Relaxed point defects in Sr5Co2N4 (P4/ncc)

Each is one defect in a periodic cell, named by the atoms that it adds and removes. Nearby atoms may have rearranged, and its site needn't be the most stable one. Unless it was free, the lattice is the bulk crystal's, which may come from another functional.

One Co vacancy (Co15N32Sr40, net moment 3 μB), relaxed in r2SCAN:
87
Lattice="8.6592 8.6592 0 0 17.3185 0 17.3185 17.3185 12.3537" pbc="T T T"
Sr 3.722 7.563 1.119
N 10.049 17.06 1.084
Sr 7.515 9.373 1.227
Sr 5.505 12.379 1.221
Sr 3.666 16.18 1.237
Sr 7.705 17.93 1.223
Sr 5.498 20.974 1.243
Sr 9.331 22.798 1.247
Sr 9.373 14.39 1.339
N 3.122 4.801 1.385
N 4.835 9.92 1.37
N 8.287 11.845 1.409
N 3.125 13.443 1.377
N 4.717 18.575 1.408
N 8.233 20.428 1.398
N 9.881 25.581 1.399
Sr 10.893 19.449 1.781
Sr 10.797 10.901 1.901
Co 5.069 9.446 3.081
Co 7.873 12.25 3.095
Co 12.183 13.794 3.088
Co 5.179 18.077 3.061
Co 7.9 20.799 3.116
Co 12.195 22.442 3.088
Co 9.425 25.212 3.088
Sr 6.417 6.521 4.276
Sr 6.528 15.085 4.396
N 7.399 12.483 4.807
N 12.518 14.197 4.792
Sr 11.588 16.605 4.838
N 14.133 17.69 4.768
N 7.403 21.261 4.769
N 12.534 22.853 4.8
N 9.056 24.756 4.778
N 14.209 26.404 4.779
Sr 9.798 22.312 4.939
Sr 11.839 25.306 4.93
Sr 13.663 29.139 4.934
Sr 7.945 9.804 4.95
Sr 8.048 18.273 4.954
Sr 13.599 20.473 4.955
Sr 9.755 13.596 5.058
N 8.918 15.928 5.092
Sr 14.097 17.944 7.34
Sr 16.198 29.644 7.333
Sr 12.31 14.134 7.369
Sr 16.148 20.961 7.431
Sr 12.313 22.797 7.398
Sr 14.108 26.621 7.358
Sr 17.97 33.483 7.381
N 11.721 16.885 7.533
Sr 17.93 24.775 7.491
N 16.87 18.518 7.557
N 13.377 20.406 7.578
N 11.762 25.547 7.558
N 16.892 27.215 7.585
N 13.428 29.089 7.573
N 18.533 30.726 7.569
N 18.58 21.944 7.66
Sr 19.499 28.141 8.034
Sr 19.446 19.456 8.097
Co 20.909 25.169 9.201
Co 16.529 18.108 9.265
Co 13.763 20.874 9.265
Co 18.127 22.387 9.33
Co 16.428 26.868 9.265
Co 13.864 29.433 9.265
Co 18.098 31.093 9.268
Co 20.862 33.858 9.263
Sr 15.181 15.191 10.434
Sr 15.155 23.797 10.496
N 21.352 24.716 10.871
N 16.082 26.404 10.945
N 16.118 17.767 10.973
N 17.751 22.916 10.998
Sr 18.522 25.366 11.039
N 22.89 29.919 10.952
N 17.749 31.534 10.972
N 21.23 33.423 10.961
N 22.866 38.527 10.957
Sr 22.335 27.148 11.099
Sr 20.499 30.983 11.133
Sr 18.472 33.985 11.149
Sr 16.693 20.54 11.191
Sr 20.503 22.327 11.162
Sr 16.675 29.188 11.172
Sr 22.311 35.757 11.197

One interstitial H atom (Co8HN16Sr20), relaxed in r2SCAN with the lattice free:
45
Lattice="8.6402 0 0 8.6402 8.6402 0 17.2804 0 12.3703" pbc="T T T"
Sr 7.46 0.665 1.213
Sr 5.49 3.665 1.213
Sr 9.295 5.5 1.213
Sr 12.295 7.47 1.213
N 4.744 1.208 1.393
N 8.206 3.122 1.393
N 11.752 4.754 1.393
N 18.478 8.216 1.393
Sr 10.795 2.165 1.693
Co 5.105 0.774 3.09
Co 16.485 3.556 3.09
Co 12.186 5.115 3.09
Co 18.045 7.855 3.09
Sr 15.115 6.485 4.266
N 14.174 0.425 4.797
N 16.056 3.904 4.797
N 12.535 5.544 4.797
N 17.696 7.426 4.797
Sr 16.623 1.162 4.949
Sr 13.607 3.167 4.949
Sr 18.433 4.977 4.949
Sr 20.438 7.993 4.949
Sr 14.074 0.655 7.379
Sr 16.156 3.675 7.379
Sr 20.945 5.444 7.379
Sr 17.925 7.526 7.379
N 16.864 1.242 7.602
N 22.007 3.088 7.602
N 18.513 4.736 7.602
N 20.358 8.234 7.602
Sr 19.435 2.165 8.278
Co 16.39 0.796 9.269
Co 22.48 3.534 9.269
Co 26.707 5.21 9.269
Co 20.804 7.76 9.269
Sr 23.755 6.485 10.493
N 16.006 0.429 10.97
N 22.864 3.901 10.97
N 26.34 5.594 10.97
N 29.811 7.376 10.97
Sr 22.146 1.174 11.163
H 19.435 2.165 11.154
Sr 25.364 3.155 11.163
Sr 29.066 4.876 11.163
Sr 27.085 8.094 11.163

One N vacancy (Co16N31Sr40, net moment 1 μB), relaxed in r2SCAN:
87
Lattice="8.6592 8.6592 0 0 17.3185 0 17.3185 17.3185 12.3537" pbc="T T T"
Sr 3.667 7.518 1.228
Sr 7.496 9.319 1.238
Sr 5.49 12.36 1.196
Sr 3.679 16.159 1.218
Sr 7.488 17.952 1.205
Sr 9.316 22.809 1.21
Sr 5.518 20.981 1.252
N 3.14 4.777 1.414
N 4.749 9.898 1.389
N 8.229 11.781 1.388
N 3.099 13.404 1.381
Sr 9.356 14.126 1.355
N 9.868 16.874 1.382
N 4.75 18.546 1.388
N 8.256 20.41 1.389
N 9.883 25.555 1.393
Sr 10.833 28.127 1.815
Sr 10.825 19.502 1.903
Co 5.109 9.451 3.086
Co 7.877 12.196 3.097
Co 12.229 13.785 3.111
Co 9.453 16.536 3.093
Co 5.114 18.106 3.086
Co 7.893 20.856 3.084
Co 12.198 22.426 3.08
Co 9.439 25.187 3.087
Sr 6.489 15.151 4.257
Sr 6.502 23.812 4.276
N 7.443 12.565 4.795
N 12.587 14.212 4.812
N 9.078 16.081 4.783
N 14.21 17.735 4.781
N 7.438 21.228 4.774
N 12.576 22.876 4.77
N 9.076 24.753 4.787
N 14.214 26.394 4.782
Sr 7.995 18.469 4.944
Sr 13.65 20.496 4.945
Sr 9.814 22.312 4.949
Sr 8.001 9.801 4.965
Sr 9.82 13.631 4.968
Sr 11.839 16.65 4.957
Sr 11.837 25.323 4.952
Sr 13.654 29.15 4.965
Sr 12.366 14.128 7.399
Sr 14.113 17.963 7.389
Sr 16.152 20.966 7.397
Sr 12.33 22.793 7.379
Sr 17.961 24.85 7.385
Sr 14.142 26.639 7.391
Sr 16.188 29.648 7.381
Sr 17.98 33.485 7.394
N 18.57 21.974 7.548
N 11.743 16.886 7.566
N 16.869 18.525 7.578
N 13.4 20.411 7.552
N 11.766 25.56 7.562
N 16.905 27.2 7.553
N 13.444 29.085 7.585
N 18.549 30.727 7.562
Sr 19.478 28.146 8.077
Sr 19.496 36.791 8.143
Co 18.221 22.38 9.214
Co 20.869 33.829 9.248
Co 16.474 18.063 9.257
Co 13.76 20.853 9.252
Co 20.784 25.163 9.273
Co 16.528 26.777 9.256
Co 13.858 29.556 9.261
Co 18.11 31.102 9.258
Sr 14.971 23.881 10.436
Sr 15.205 32.474 10.443
N 16.066 26.402 10.944
N 22.875 29.895 10.937
N 16.069 17.754 10.979
N 21.144 24.761 10.976
N 17.744 31.558 10.953
N 21.215 33.417 10.96
N 22.925 38.576 10.976
Sr 16.654 20.425 11.136
Sr 22.277 27.119 11.136
Sr 16.679 29.159 11.134
Sr 20.466 30.959 11.128
Sr 18.481 34.032 11.139
Sr 22.248 35.833 11.133
Sr 20.614 22.257 11.184
Sr 18.445 25.375 11.16
